Relaxed structures from a DFT study of these cases:
- trichloro(cyclopentadienyl)hafnium adsorbed on a full inhibitor layer of acetic acid (bound by AcOH → C2H3O2* + ½ H2; 7.6 per nm²) on bare Ru(0001)
- the reaction [C2H3O2]* + HfCpCl3 → Cl* + [C2H3O2]Hf(C5H5)Cl2* (HfCpCl3 = trichloro(cyclopentadienyl)hafnium) at a full inhibitor layer of acetic acid (bound by AcOH → C2H3O2* + ½ H2; 7.6 per nm²) on bare Ru(0001)
- the reaction HfCpCl3 → Hf(C5H5)Cl2* + Cl* (HfCpCl3 = trichloro(cyclopentadienyl)hafnium) at a full inhibitor layer of acetic acid (bound by AcOH → C2H3O2* + ½ H2; 7.6 per nm²) on bare Ru(0001)
- the reaction HfCpCl3 → C5H4Cl3Hf* + H* (by C-H scission; HfCpCl3 = trichloro(cyclopentadienyl)hafnium) at a full inhibitor layer of acetic acid (bound by AcOH → C2H3O2* + ½ H2; 7.6 per nm²) on bare Ru(0001)
- trichloro(cyclopentadienyl)hafnium adsorbed on a full inhibitor layer of acetic acid (bound by AcOH → C2H3O2* + ½ H2; 7.6 per nm²), less one molecule per cell, on bare Ru(0001)
- the reaction [C2H3O2]* + HfCpCl3 → Cl* + [C2H3O2]Hf(C5H5)Cl2* (HfCpCl3 = trichloro(cyclopentadienyl)hafnium) at a full inhibitor layer of acetic acid (bound by AcOH → C2H3O2* + ½ H2; 7.6 per nm²), less one molecule per cell, on bare Ru(0001)
- the reaction HfCpCl3 → C5H4Cl3Hf* + H* (by C-H scission; HfCpCl3 = trichloro(cyclopentadienyl)hafnium) at a full inhibitor layer of acetic acid (bound by AcOH → C2H3O2* + ½ H2; 7.6 per nm²), less one molecule per cell, on bare Ru(0001)
- the reaction HfCpCl3 → Hf(C5H5)Cl2* + Cl* (HfCpCl3 = trichloro(cyclopentadienyl)hafnium) at a full inhibitor layer of acetic acid (bound by AcOH → C2H3O2* + ½ H2; 7.6 per nm²), less one molecule per cell, on bare Ru(0001)

They can include metastable forms and reference structures, such as a clean host or a free molecule. Learned potentials proposed many of the starting structures, and made any amorphous part.

A slab (C29Cl3H41HfO24Ru100), relaxed in r2SCAN+rVV10 with the first 50 atoms held:
198
Lattice="13.485 0 0 -6.7425 11.6784 0 0 0 30" pbc="T T F"
Ru 0 1.557 6
Ru 2.697 1.557 6
Ru 5.394 1.557 6
Ru 8.091 1.557 6
Ru 10.788 1.557 6
Ru -1.349 3.893 6
Ru 1.348 3.893 6
Ru 4.045 3.893 6
Ru 6.742 3.893 6
Ru 9.439 3.893 6
Ru -2.697 6.229 6
Ru 0 6.229 6
Ru 2.697 6.229 6
Ru 5.394 6.229 6
Ru 8.091 6.229 6
Ru -4.046 8.564 6
Ru -1.349 8.564 6
Ru 1.348 8.564 6
Ru 4.045 8.564 6
Ru 6.742 8.564 6
Ru -5.394 10.9 6
Ru -2.697 10.9 6
Ru 0 10.9 6
Ru 2.697 10.9 6
Ru 5.394 10.9 6
Ru 1.348 0.779 8.126
Ru 4.045 0.779 8.126
Ru 6.742 0.779 8.126
Ru 9.439 0.779 8.126
Ru 12.136 0.779 8.126
Ru 0 3.114 8.126
Ru 2.697 3.114 8.126
Ru 5.394 3.114 8.126
Ru 8.091 3.114 8.126
Ru 10.788 3.114 8.126
Ru -1.349 5.45 8.126
Ru 1.348 5.45 8.126
Ru 4.045 5.45 8.126
Ru 6.742 5.45 8.126
Ru 9.439 5.45 8.126
Ru -2.697 7.786 8.126
Ru 0 7.786 8.126
Ru 2.697 7.786 8.126
Ru 5.394 7.786 8.126
Ru 8.091 7.786 8.126
Ru -4.046 10.121 8.126
Ru -1.349 10.121 8.126
Ru 1.348 10.121 8.126
Ru 4.045 10.121 8.126
Ru 6.742 10.121 8.126
Ru 0.003 1.562 10.249
Ru 4.05 3.888 10.248
Ru -0.004 6.23 10.25
Ru 2.688 6.224 10.24
Ru 5.389 6.224 10.247
Ru 1.349 8.567 10.249
Ru 4.045 8.569 10.242
Ru 2.701 1.552 10.255
Ru 5.4 1.555 10.259
Ru 8.09 1.557 10.256
Ru 10.793 1.561 10.26
Ru -1.348 3.892 10.257
Ru 1.351 3.895 10.253
Ru 6.748 3.894 10.262
Ru 9.442 3.887 10.267
Ru -2.705 6.23 10.251
Ru 8.091 6.222 10.254
Ru -4.045 8.559 10.254
Ru -1.351 8.567 10.256
Ru 6.747 8.566 10.251
Ru -5.403 10.895 10.259
Ru -2.696 10.898 10.26
Ru -0.005 10.898 10.259
Ru 2.696 10.904 10.256
Ru 5.399 10.908 10.251
Ru 5.392 7.782 12.234
Ru 1.353 0.75 12.286
Ru 4.074 0.792 12.297
Ru 6.777 0.751 12.301
Ru 9.485 0.796 12.304
Ru 12.143 0.779 12.292
Ru 0.038 3.114 12.296
Ru 2.68 3.119 12.289
Ru 5.395 3.09 12.295
Ru 8.098 3.123 12.303
Ru 10.824 3.141 12.311
Ru -1.37 5.447 12.282
Ru 4.038 5.445 12.27
Ru 9.4 5.442 12.308
Ru 1.336 5.481 12.29
Ru 6.683 5.472 12.307
Ru -2.694 7.796 12.297
Ru 0.023 7.774 12.283
Ru 2.732 7.802 12.276
Ru 8.082 7.785 12.283
Ru -4.064 10.144 12.3
Ru -1.367 10.095 12.308
Ru 1.338 10.134 12.293
Ru 4.046 10.104 12.281
Ru 6.726 10.076 12.305
O 1.4 0.581 14.341
O 12.011 0.755 14.341
O -1.451 5.337 14.335
O 4.105 5.454 14.316
O 0.18 7.642 14.333
O 7.95 7.851 14.334
O -2.631 7.953 14.347
O 6.958 0.567 14.359
O 9.766 0.846 14.369
O 4.227 0.939 14.365
O 5.34 2.886 14.36
O 0.267 3.104 14.36
O 2.507 3.144 14.354
O 8.131 3.307 14.355
O 11.013 3.344 14.399
O 9.141 5.317 14.37
O 6.338 5.604 14.42
O 1.3 5.7 14.353
O 2.999 7.925 14.35
O 6.656 9.687 14.392
O -1.482 9.885 14.372
O 4.022 9.913 14.354
O 1.283 10.275 14.361
O -4.166 10.357 14.387
C 10.899 0.822 14.928
C 4.847 1.878 14.933
C 1.389 3.116 14.933
C -1.935 4.347 14.944
C 8.561 4.345 14.93
C 5.194 5.479 14.944
C 0.797 6.71 14.914
C 7.277 8.727 14.934
C -2.075 8.92 14.932
C 3.555 8.899 14.93
C -4.742 11.332 14.942
C 0.789 11.283 14.937
C 10.928 0.861 16.428
C 5.02 1.787 16.423
C 1.392 3.132 16.435
C -1.86 4.414 16.441
C 8.382 4.391 16.42
C 5.079 5.342 16.437
C 0.926 6.827 16.403
C 7.179 8.566 16.426
C 3.709 8.805 16.423
C -2.099 8.906 16.433
C 0.867 11.328 16.434
C -4.741 11.412 16.442
H 6.494 7.743 16.63
H 2.685 0.527 16.74
H 4.925 0.753 16.748
H 6.003 2.171 16.691
H 7.361 4.101 16.655
H 5.236 4.294 16.683
H -0.815 4.486 16.731
H 1.824 6.317 16.749
H 3.975 7.788 16.703
H 0.963 7.879 16.677
H 1.003 0.001 16.786
H 7.674 0.68 16.774
H 11.883 1.255 16.769
H 10.1 1.461 16.803
H 0.527 2.597 16.823
H 2.308 2.695 16.82
H 1.348 4.17 16.768
H -2.366 5.32 16.778
H 8.594 5.386 16.805
H 4.075 5.614 16.757
H -2.909 8.271 16.788
H 8.153 8.288 16.826
H -1.152 8.501 16.792
H 4.468 9.499 16.771
H -2.205 9.919 16.818
H 1.728 10.766 16.784
H -0.034 10.871 16.846
H 4.068 11.524 16.808
H 4.264 2.392 16.926
H 11.187 3.538 16.91
H 9.047 3.663 16.885
H 0.051 6.383 16.879
H 2.759 9.031 16.908
H 6.804 9.467 16.903
H -4.417 10.478 16.89
H 5.83 5.925 16.967
Cl 0.484 9.005 19.39
Cl 3.321 6.617 19.539
Cl -0.17 5.347 19.652
Hf 1.214 7.054 20.453
H 1.016 9.475 22.42
H 3.328 8.112 22.493
C 1.121 8.407 22.531
C 0.059 7.472 22.599
H -0.994 7.705 22.555
C 2.337 7.691 22.568
H 0.073 5.25 22.742
H 2.746 5.502 22.69
C 0.623 6.177 22.7
C 2.029 6.309 22.671

A slab (C29Cl3H41HfO24Ru100), relaxed in r2SCAN+rVV10 with the first 50 atoms held:
198
Lattice="13.485 0 0 -6.7425 11.6784 0 0 0 30" pbc="T T F"
Ru 0 1.557 6
Ru 2.697 1.557 6
Ru 5.394 1.557 6
Ru 8.091 1.557 6
Ru 10.788 1.557 6
Ru -1.349 3.893 6
Ru 1.348 3.893 6
Ru 4.045 3.893 6
Ru 6.742 3.893 6
Ru 9.439 3.893 6
Ru -2.697 6.229 6
Ru 0 6.229 6
Ru 2.697 6.229 6
Ru 5.394 6.229 6
Ru 8.091 6.229 6
Ru -4.046 8.564 6
Ru -1.349 8.564 6
Ru 1.348 8.564 6
Ru 4.045 8.564 6
Ru 6.742 8.564 6
Ru -5.394 10.9 6
Ru -2.697 10.9 6
Ru 0 10.9 6
Ru 2.697 10.9 6
Ru 5.394 10.9 6
Ru 1.348 0.779 8.126
Ru 4.045 0.779 8.126
Ru 6.742 0.779 8.126
Ru 9.439 0.779 8.126
Ru 12.136 0.779 8.126
Ru 0 3.114 8.126
Ru 2.697 3.114 8.126
Ru 5.394 3.114 8.126
Ru 8.091 3.114 8.126
Ru 10.788 3.114 8.126
Ru -1.349 5.45 8.126
Ru 1.348 5.45 8.126
Ru 4.045 5.45 8.126
Ru 6.742 5.45 8.126
Ru 9.439 5.45 8.126
Ru -2.697 7.786 8.126
Ru 0 7.786 8.126
Ru 2.697 7.786 8.126
Ru 5.394 7.786 8.126
Ru 8.091 7.786 8.126
Ru -4.046 10.121 8.126
Ru -1.349 10.121 8.126
Ru 1.348 10.121 8.126
Ru 4.045 10.121 8.126
Ru 6.742 10.121 8.126
Ru 0.004 1.562 10.247
Ru 4.05 3.889 10.246
Ru 2.687 6.223 10.24
Ru 5.389 6.223 10.246
Ru 1.349 8.566 10.248
Ru 4.045 8.57 10.241
Ru 6.748 8.566 10.249
Ru 5.399 10.907 10.249
Ru 2.702 1.552 10.254
Ru 5.4 1.555 10.258
Ru 8.09 1.556 10.255
Ru 10.792 1.561 10.259
Ru -1.348 3.893 10.256
Ru 1.351 3.895 10.252
Ru 6.748 3.894 10.259
Ru 9.443 3.888 10.266
Ru -2.704 6.229 10.251
Ru -0.004 6.231 10.25
Ru 8.092 6.222 10.254
Ru -4.045 8.558 10.254
Ru -1.351 8.567 10.256
Ru -5.402 10.895 10.258
Ru -2.696 10.897 10.259
Ru -0.005 10.898 10.258
Ru 2.696 10.904 10.256
Ru 5.392 7.782 12.232
Ru 1.354 0.75 12.285
Ru 4.076 0.793 12.297
Ru 6.777 0.751 12.298
Ru 9.487 0.796 12.304
Ru 12.144 0.779 12.285
Ru 0.038 3.113 12.294
Ru 2.68 3.119 12.287
Ru 5.395 3.09 12.292
Ru 8.097 3.123 12.299
Ru 10.824 3.141 12.309
Ru -1.37 5.446 12.282
Ru 4.037 5.445 12.268
Ru 9.398 5.442 12.308
Ru 1.334 5.481 12.29
Ru 6.683 5.472 12.305
Ru -2.694 7.796 12.297
Ru 0.023 7.775 12.286
Ru 2.732 7.8 12.273
Ru 8.08 7.786 12.285
Ru -4.064 10.144 12.297
Ru -1.367 10.095 12.307
Ru 1.337 10.135 12.291
Ru 4.046 10.103 12.279
Ru 6.725 10.077 12.302
O 1.404 0.579 14.343
O 12.025 0.752 14.33
O 8.13 3.299 14.348
O -1.454 5.338 14.336
O 4.108 5.459 14.316
O 0.179 7.639 14.34
O 2.989 7.921 14.347
O 7.941 7.857 14.342
O -2.63 7.956 14.348
O 6.963 0.574 14.357
O 9.779 0.849 14.377
O 4.231 0.943 14.366
O 5.341 2.891 14.357
O 0.267 3.1 14.357
O 2.508 3.144 14.352
O 11.014 3.343 14.398
O 9.137 5.31 14.375
O 6.341 5.603 14.414
O 1.294 5.696 14.353
O 6.652 9.697 14.387
O -1.48 9.888 14.371
O 4.016 9.909 14.355
O 1.284 10.281 14.362
O -4.164 10.353 14.382
C 10.917 0.826 14.924
C 4.85 1.884 14.933
C 1.389 3.108 14.931
C 8.562 4.331 14.93
C -1.942 4.35 14.944
C 5.198 5.488 14.941
C 0.789 6.701 14.921
C 7.259 8.731 14.933
C -2.076 8.926 14.933
C 3.531 8.901 14.927
C -4.738 11.327 14.942
C 0.794 11.292 14.935
C 10.982 0.87 16.424
C 5.027 1.796 16.422
C 1.392 3.108 16.432
C -1.886 4.422 16.443
C 8.384 4.356 16.421
C 5.084 5.374 16.436
C 0.91 6.8 16.412
C 7.117 8.565 16.423
C 3.633 8.834 16.425
C -2.108 8.917 16.433
C 0.892 11.337 16.431
C -4.727 11.396 16.441
H 7.335 4.179 16.641
H 6.335 7.824 16.598
H 2.742 0.471 16.743
H 4.984 0.758 16.744
H 11.853 1.447 16.728
H 5.988 2.23 16.693
H 5.148 4.318 16.693
H -0.843 4.412 16.749
H 0.949 7.846 16.707
H 3.812 7.809 16.747
H 1.862 10.959 16.743
H 1.034 0.034 16.796
H 7.504 0.674 16.795
H 10.07 1.29 16.843
H 0.527 2.569 16.813
H 2.305 2.663 16.814
H 1.35 4.142 16.778
H 8.702 5.307 16.842
H -2.326 5.367 16.765
H 4.109 5.729 16.761
H 1.801 6.281 16.758
H 8.043 8.177 16.845
H -2.95 8.324 16.786
H -1.186 8.462 16.798
H 4.431 9.486 16.77
H -2.165 9.934 16.818
H 4.371 11.528 16.789
H 4.242 2.36 16.929
H 8.953 3.538 16.864
H 11.085 3.589 16.908
H 0.032 6.353 16.881
H 2.687 9.151 16.865
H 6.829 9.499 16.898
H -4.446 10.444 16.88
H 0.122 10.694 16.86
H 5.886 5.894 16.954
H 3.459 10.719 18.831
H 5.198 8.667 18.909
Cl 0.725 9.103 19.43
Cl 3.132 6.266 19.524
C 3.836 10.235 19.718
C 4.75 9.158 19.76
Hf 2.584 8.278 20.583
C 4.941 8.799 21.118
C 3.462 10.542 21.05
H 2.752 11.3 21.347
H 5.56 7.99 21.476
C 4.154 9.663 21.915
Cl 1.726 7.619 22.652
H 4.065 9.629 22.989

A slab (C24H36O24Ru100), relaxed in r2SCAN+rVV10 with the first 50 atoms held:
184
Lattice="13.485 0 0 -6.7425 11.6784 0 0 0 25" pbc="T T F"
Ru 0 1.557 6
Ru 2.697 1.557 6
Ru 5.394 1.557 6
Ru 8.091 1.557 6
Ru 10.788 1.557 6
Ru -1.349 3.893 6
Ru 1.348 3.893 6
Ru 4.045 3.893 6
Ru 6.742 3.893 6
Ru 9.439 3.893 6
Ru -2.697 6.229 6
Ru 0 6.229 6
Ru 2.697 6.229 6
Ru 5.394 6.229 6
Ru 8.091 6.229 6
Ru -4.046 8.564 6
Ru -1.349 8.564 6
Ru 1.348 8.564 6
Ru 4.045 8.564 6
Ru 6.742 8.564 6
Ru -5.394 10.9 6
Ru -2.697 10.9 6
Ru 0 10.9 6
Ru 2.697 10.9 6
Ru 5.394 10.9 6
Ru 1.348 0.779 8.126
Ru 4.045 0.779 8.126
Ru 6.742 0.779 8.126
Ru 9.439 0.779 8.126
Ru 12.136 0.779 8.126
Ru 0 3.114 8.126
Ru 2.697 3.114 8.126
Ru 5.394 3.114 8.126
Ru 8.091 3.114 8.126
Ru 10.788 3.114 8.126
Ru -1.349 5.45 8.126
Ru 1.348 5.45 8.126
Ru 4.045 5.45 8.126
Ru 6.742 5.45 8.126
Ru 9.439 5.45 8.126
Ru -2.697 7.786 8.126
Ru 0 7.786 8.126
Ru 2.697 7.786 8.126
Ru 5.394 7.786 8.126
Ru 8.091 7.786 8.126
Ru -4.046 10.121 8.126
Ru -1.349 10.121 8.126
Ru 1.348 10.121 8.126
Ru 4.045 10.121 8.126
Ru 6.742 10.121 8.126
Ru 0.004 1.562 10.248
Ru 4.05 3.888 10.247
Ru 2.688 6.224 10.242
Ru 5.389 6.223 10.247
Ru 4.045 8.569 10.243
Ru 5.399 10.907 10.25
Ru 2.702 1.552 10.254
Ru 5.4 1.555 10.258
Ru 8.091 1.556 10.256
Ru 10.792 1.562 10.26
Ru -1.348 3.893 10.257
Ru 1.351 3.896 10.253
Ru 6.747 3.894 10.26
Ru 9.442 3.888 10.266
Ru -2.705 6.229 10.252
Ru -0.004 6.231 10.251
Ru 8.091 6.222 10.255
Ru -4.044 8.558 10.254
Ru -1.35 8.567 10.257
Ru 1.35 8.566 10.25
Ru 6.748 8.566 10.25
Ru -5.402 10.895 10.258
Ru -2.695 10.898 10.26
Ru -0.005 10.898 10.259
Ru 2.696 10.904 10.257
Ru 5.393 7.782 12.234
Ru 1.354 0.75 12.286
Ru 4.074 0.792 12.297
Ru 6.776 0.751 12.3
Ru 9.486 0.795 12.306
Ru 12.143 0.778 12.287
Ru 0.038 3.113 12.294
Ru 2.68 3.119 12.288
Ru 5.395 3.09 12.294
Ru 8.097 3.122 12.3
Ru 10.824 3.14 12.31
Ru -1.37 5.446 12.283
Ru 4.038 5.445 12.27
Ru 9.399 5.441 12.31
Ru 1.335 5.481 12.293
Ru 6.684 5.471 12.307
Ru -2.693 7.795 12.297
Ru 0.023 7.774 12.288
Ru 2.732 7.801 12.277
Ru 8.082 7.786 12.284
Ru -4.064 10.144 12.298
Ru -1.367 10.095 12.308
Ru 1.337 10.134 12.293
Ru 4.046 10.103 12.281
Ru 6.726 10.077 12.302
O 1.403 0.578 14.343
O 12.022 0.754 14.332
O 8.129 3.298 14.348
O -1.454 5.338 14.337
O 4.105 5.457 14.319
O 0.18 7.641 14.344
O 7.944 7.854 14.338
O -2.632 7.955 14.347
O 6.961 0.573 14.36
O 9.777 0.848 14.377
O 4.231 0.941 14.366
O 5.34 2.89 14.358
O 0.264 3.1 14.357
O 2.505 3.141 14.353
O 11.013 3.344 14.398
O 9.136 5.309 14.376
O 6.338 5.603 14.417
O 1.295 5.698 14.36
O 2.995 7.925 14.353
O 6.655 9.694 14.386
O -1.482 9.886 14.372
O 4.021 9.912 14.356
O 1.283 10.28 14.363
O -4.164 10.353 14.382
C 10.914 0.825 14.926
C 4.849 1.882 14.932
C 1.386 3.105 14.93
C 8.561 4.331 14.93
C -1.944 4.351 14.944
C 5.195 5.487 14.944
C 0.791 6.704 14.924
C 7.262 8.727 14.931
C -2.081 8.926 14.931
C 3.54 8.905 14.932
C -4.74 11.326 14.942
C 0.794 11.29 14.937
C 10.977 0.872 16.426
C 5.026 1.792 16.422
C 1.388 3.104 16.431
C -1.889 4.423 16.443
C 8.381 4.356 16.42
C 5.083 5.368 16.439
C 0.91 6.804 16.418
C 7.121 8.557 16.419
C 3.647 8.838 16.43
C -2.119 8.918 16.432
C 0.895 11.338 16.434
C -4.732 11.395 16.441
H 7.333 4.173 16.638
H 6.341 7.817 16.596
H 2.737 0.47 16.743
H 4.984 0.753 16.741
H 11.851 1.445 16.727
H 5.986 2.227 16.695
H 5.147 4.31 16.689
H -0.845 4.414 16.748
H 3.826 7.813 16.747
H 0.951 7.852 16.708
H 1.866 10.964 16.744
H 1.029 0.032 16.794
H 7.507 0.675 16.794
H 10.067 1.302 16.841
H 0.522 2.565 16.812
H 2.301 2.659 16.812
H 1.346 4.139 16.774
H 8.692 5.31 16.84
H -2.331 5.367 16.763
H 4.107 5.723 16.764
H 1.804 6.286 16.759
H 8.048 8.168 16.838
H -2.963 8.326 16.78
H -1.198 8.46 16.796
H 4.444 9.485 16.784
H -2.176 9.935 16.814
H 4.351 11.534 16.802
H 4.238 2.352 16.928
H 8.953 3.541 16.865
H 11.084 3.588 16.908
H 0.032 6.353 16.881
H 2.703 9.158 16.87
H 6.832 9.487 16.901
H -4.452 10.443 16.88
H 0.121 10.696 16.861
H 5.885 5.888 16.956

A slab (C29Cl3H41HfO24Ru100), relaxed in r2SCAN+rVV10 with the first 50 atoms held:
198
Lattice="13.485 0 0 -6.7425 11.6784 0 0 0 30" pbc="T T F"
Ru 0 1.557 6
Ru 2.697 1.557 6
Ru 5.394 1.557 6
Ru 8.091 1.557 6
Ru 10.788 1.557 6
Ru -1.349 3.893 6
Ru 1.348 3.893 6
Ru 4.045 3.893 6
Ru 6.742 3.893 6
Ru 9.439 3.893 6
Ru -2.697 6.229 6
Ru 0 6.229 6
Ru 2.697 6.229 6
Ru 5.394 6.229 6
Ru 8.091 6.229 6
Ru -4.046 8.564 6
Ru -1.349 8.564 6
Ru 1.348 8.564 6
Ru 4.045 8.564 6
Ru 6.742 8.564 6
Ru -5.394 10.9 6
Ru -2.697 10.9 6
Ru 0 10.9 6
Ru 2.697 10.9 6
Ru 5.394 10.9 6
Ru 1.348 0.779 8.126
Ru 4.045 0.779 8.126
Ru 6.742 0.779 8.126
Ru 9.439 0.779 8.126
Ru 12.136 0.779 8.126
Ru 0 3.114 8.126
Ru 2.697 3.114 8.126
Ru 5.394 3.114 8.126
Ru 8.091 3.114 8.126
Ru 10.788 3.114 8.126
Ru -1.349 5.45 8.126
Ru 1.348 5.45 8.126
Ru 4.045 5.45 8.126
Ru 6.742 5.45 8.126
Ru 9.439 5.45 8.126
Ru -2.697 7.786 8.126
Ru 0 7.786 8.126
Ru 2.697 7.786 8.126
Ru 5.394 7.786 8.126
Ru 8.091 7.786 8.126
Ru -4.046 10.121 8.126
Ru -1.349 10.121 8.126
Ru 1.348 10.121 8.126
Ru 4.045 10.121 8.126
Ru 6.742 10.121 8.126
Ru 0.004 1.564 10.249
Ru 4.05 3.889 10.25
Ru 2.689 6.224 10.246
Ru 5.385 6.223 10.249
Ru 4.043 8.564 10.244
Ru 6.748 8.562 10.228
Ru -5.395 10.904 10.249
Ru 5.395 10.911 10.245
Ru 2.702 1.554 10.259
Ru 5.398 1.553 10.261
Ru 8.089 1.555 10.257
Ru 10.791 1.561 10.261
Ru -1.348 3.893 10.258
Ru 1.35 3.897 10.255
Ru 6.746 3.892 10.257
Ru 9.441 3.89 10.268
Ru -2.703 6.227 10.252
Ru -0.003 6.229 10.253
Ru 8.093 6.222 10.259
Ru -4.04 8.556 10.253
Ru -1.351 8.565 10.259
Ru 1.35 8.567 10.251
Ru -2.696 10.898 10.258
Ru -0.005 10.898 10.261
Ru 2.695 10.904 10.256
Ru 5.427 7.803 12.249
Ru 1.351 0.745 12.289
Ru 6.772 0.75 12.302
Ru 4.067 0.787 12.308
Ru 9.483 0.794 12.307
Ru 12.139 0.779 12.29
Ru 0.037 3.111 12.296
Ru 2.678 3.122 12.29
Ru 5.392 3.084 12.295
Ru 8.099 3.121 12.298
Ru 10.82 3.141 12.311
Ru -1.37 5.446 12.285
Ru 4.043 5.447 12.279
Ru 9.398 5.447 12.315
Ru 1.337 5.48 12.3
Ru 6.689 5.456 12.304
Ru -2.701 7.79 12.299
Ru 0.025 7.773 12.289
Ru 2.732 7.804 12.281
Ru 8.068 7.795 12.274
Ru -4.071 10.134 12.287
Ru -1.373 10.092 12.309
Ru 1.337 10.135 12.297
Ru 4.047 10.106 12.277
Ru 6.731 10.086 12.258
O 12.003 0.739 14.342
O 5.315 2.883 14.348
O 8.153 3.287 14.34
O -1.448 5.333 14.336
O 4.146 5.481 14.325
O 0.172 7.636 14.342
O 2.981 7.951 14.349
Cl 6.755 8.537 14.261
O 4.054 9.915 14.347
O 1.333 0.496 14.354
O 6.928 0.56 14.359
O 9.758 0.84 14.37
O 4.19 0.939 14.386
O 0.26 3.074 14.358
O 2.497 3.128 14.354
O 11.019 3.339 14.403
O 9.129 5.317 14.39
O 6.385 5.511 14.403
O 1.299 5.699 14.369
O -2.654 7.939 14.353
O -1.511 9.875 14.369
O -4.252 10.26 14.363
O 1.266 10.275 14.369
C 10.89 0.801 14.931
C 4.774 1.91 14.941
C 1.381 3.053 14.933
C -1.906 4.331 14.945
C 8.577 4.315 14.932
C 5.242 5.496 14.942
C 0.785 6.703 14.929
C -2.082 8.901 14.935
C 3.567 8.906 14.924
C -4.888 11.185 14.936
C 0.723 11.259 14.942
C 10.913 0.806 16.431
C 4.855 1.937 16.44
C 1.398 2.941 16.429
C 8.444 4.297 16.427
C -1.77 4.373 16.439
C 5.159 5.563 16.441
C 0.892 6.82 16.422
C 3.74 8.831 16.411
C -2.072 8.891 16.436
C -5.076 11.083 16.422
C 0.698 11.278 16.442
H 5.903 2.032 16.724
H 2.184 2.254 16.732
H 7.5 3.826 16.689
H -0.726 4.555 16.683
H 1.146 7.848 16.678
H 4.743 9.166 16.675
H -4.936 10.056 16.746
H -6.069 11.443 16.693
H 7.944 0.5 16.797
H 11.891 1.121 16.791
H 10.131 1.459 16.816
H 0.438 2.591 16.799
H 4.322 2.813 16.81
H 9.242 3.683 16.844
H -2.355 5.213 16.821
H 8.511 5.303 16.834
H 4.125 5.45 16.761
H 1.647 6.143 16.813
H 5.537 6.531 16.775
H 3.565 7.821 16.771
H -2.567 7.996 16.808
H -1.041 8.918 16.785
H -2.578 9.783 16.807
H -0.339 11.314 16.774
H 3.974 11.475 16.792
H 2.403 0.029 16.931
H 4.436 1.032 16.876
H 11.389 3.447 16.903
H 1.624 3.92 16.858
H 5.776 4.791 16.892
H -0.076 6.596 16.873
H 3.026 9.502 16.891
H 1.178 10.396 16.857
H 7.423 7.941 17.001
C 7.804 7.788 18.016
H 8.886 7.88 18.01
H 7.505 6.783 18.317
C 7.208 8.791 18.951
O 5.873 8.643 19.1
O 7.817 9.652 19.535
Cl 3.042 6.863 19.584
Cl 3.105 10.619 19.588
Hf 4.314 8.721 20.256
H 7.015 9.022 21.786
H 5.752 6.66 22.1
C 5.987 8.878 22.082
C 5.318 7.639 22.236
H 5.236 10.967 22.212
C 5.046 9.908 22.3
C 3.967 7.907 22.574
C 3.798 9.308 22.61
H 3.197 7.169 22.734
H 2.876 9.834 22.803
